Relaxed crystal structures

PbYIO6 (P-31c), relaxed in r2SCAN+rVV10:
{"group": "P-31c", "cell": {"a": 5.639, "c": 9.927}, "sites": [["Pb", "2b", 0, 0, 0], ["Y", "2c", "1/3", "2/3", 0.25], ["I", "2d", "2/3", "1/3", 0.25], ["O", "12i", 0.0496, 0.3992, 0.6425]]}

CsYO2 (P63/mmc), relaxed in r2SCAN+rVV10:
{"group": "P6_3/mmc", "cell": {"a": 3.52, "c": 13.572}, "sites": [["Cs", "2d", "1/3", "2/3", 0.75], ["Y", "2a", 0, 0, 0], ["O", "4f", "1/3", "2/3", 0.0827]]}

RbYO2 (P63/mmc), relaxed in r2SCAN+rVV10:
{"group": "P6_3/mmc", "cell": {"a": 3.467, "c": 12.932}, "sites": [["Rb", "2d", "1/3", "2/3", 0.75], ["Y", "2a", 0, 0, 0], ["O", "4f", "1/3", "2/3", 0.0886]]}

Rb4Y3BiO8 (P63/mmc), relaxed in r2SCAN+rVV10:
{"group": "P6_3/mmc", "cell": {"a": 7, "c": 12.938}, "sites": [["Rb", "2c", "1/3", "2/3", 0.25], ["Rb", "6h", 0.8336, 0.6672, 0.25], ["Bi", "2a", 0, 0, 0], ["Y", "6g", 0.5, 0, 0], ["O", "12k", 0.1727, 0.3454, 0.0909], ["O", "4f", "1/3", "2/3", 0.5885]]}

Rb2YHfO3N (Cmce), relaxed in r2SCAN+rVV10:
{"group": "Cmce", "cell": {"a": 6.741, "b": 11.722, "c": 13.013}, "sites": [["Rb", "8f", 0, 0.9166, 0.2534], ["Rb", "8e", 0.25, 0.167, 0.25], ["Y", "8f", 0, 0.2511, -0.0003], ["Hf", "8d", 0.2326, 0, 0], ["N", "8f", 0, 0.0754, 0.085], ["O", "8f", 0, 0.5762, 0.0852], ["O", "16g", 0.249, 0.3424, 0.0851]]}

Rb4CaY2HfO8 (Cmce), relaxed in r2SCAN+rVV10:
{"group": "Cmce", "cell": {"a": 6.871, "b": 11.795, "c": 12.844}, "sites": [["Rb", "8f", 0, 0.8352, 0.2511], ["Rb", "8e", 0.25, 0.0828, 0.25], ["Y", "8c", 0.25, 0.25, 0], ["Hf", "4a", 0, 0, 0], ["Ca", "4b", 0.5, 0, 0], ["O", "8f", 0, 0.1562, 0.0876], ["O", "8f", 0, 0.673, 0.0897], ["O", "16g", 0.2755, 0.4202, 0.0873]]}

Rb4NaY2TaO8 (Cmce), relaxed in r2SCAN+rVV10:
{"group": "Cmce", "cell": {"a": 6.887, "b": 11.597, "c": 12.696}, "sites": [["Rb", "8f", 0, 0.8389, 0.2553], ["Rb", "8e", 0.25, 0.0835, 0.25], ["Y", "8c", 0.25, 0.25, 0], ["Ta", "4a", 0, 0, 0], ["Na", "4b", 0.5, 0, 0], ["O", "8f", 0, 0.1507, 0.0875], ["O", "8f", 0, 0.6795, 0.0918], ["O", "16g", 0.2929, 0.4234, 0.0867]]}

Rb4Y2CdHfO8 (Cmce), relaxed in r2SCAN+rVV10:
{"group": "Cmce", "cell": {"a": 6.891, "b": 11.674, "c": 12.829}, "sites": [["Rb", "8f", 0, 0.836, 0.2545], ["Rb", "8e", 0.25, 0.0826, 0.25], ["Y", "8c", 0.25, 0.25, 0], ["Hf", "4a", 0, 0, 0], ["Cd", "4b", 0.5, 0, 0], ["O", "8f", 0, 0.1571, 0.0873], ["O", "8f", 0, 0.6709, 0.0901], ["O", "16g", 0.2793, 0.4194, 0.0892]]}

Rb4Y2ZnHfO8 (Cmce), relaxed in r2SCAN+rVV10:
{"group": "Cmce", "cell": {"a": 6.904, "b": 11.41, "c": 12.789}, "sites": [["Rb", "8f", 0, 0.8373, 0.2571], ["Rb", "8e", 0.25, 0.0834, 0.25], ["Y", "8c", 0.25, 0.25, 0], ["Hf", "4a", 0, 0, 0], ["Zn", "4b", 0.5, 0, 0], ["O", "8f", 0, 0.1591, 0.088], ["O", "8f", 0, 0.6523, 0.0801], ["O", "16g", 0.2806, 0.4191, 0.0905]]}

Rb4Y2CdHfO8 (P312), relaxed in r2SCAN+rVV10:
{"group": "P312", "cell": {"a": 5.895, "c": 25.761}, "sites": [["Rb", "6l", 0.6607, -0.005, 0.1266], ["Rb", "6l", 0.3288, -0.0044, 0.3755], ["Y", "1a", 0, 0, 0], ["Y", "1c", "1/3", "2/3", 0], ["Y", "1e", "2/3", "1/3", 0], ["Hf", "2g", 0, 0, 0.2507], ["Cd", "2h", "1/3", "2/3", 0.2511], ["Y", "2i", "2/3", "1/3", 0.251], ["Cd", "1b", 0, 0, 0.5], ["Hf", "1d", "1/3", "2/3", 0.5], ["Y", "1f", "2/3", "1/3", 0.5], ["O", "6l", 0.3332, 0.0001, 0.0453], ["O", "6l", 0.3116, 0.0136, 0.2067], ["O", "6l", 0.9873, 0.6884, 0.2951], ["O", "6l", 0.6319, 0.9783, 0.4558]]}

Rb4Y2CdHfO8 (C2/m), relaxed in r2SCAN+rVV10:
{"group": "C2/m", "cell": {"a": 11.674, "b": 6.901, "c": 6.711, "beta": 107.05}, "sites": [["Rb", "4i", 0.7451, 0, 0.491], ["Rb", "4h", 0, 0.2529, 0.5], ["Y", "4e", 0.25, 0.25, 0], ["Hf", "2a", 0, 0, 0], ["Cd", "2b", 0, 0.5, 0], ["O", "4i", 0.8722, 0, 0.1749], ["O", "4i", 0.3597, 0, 0.1785], ["O", "8j", 0.6109, 0.2799, 0.1785]]}
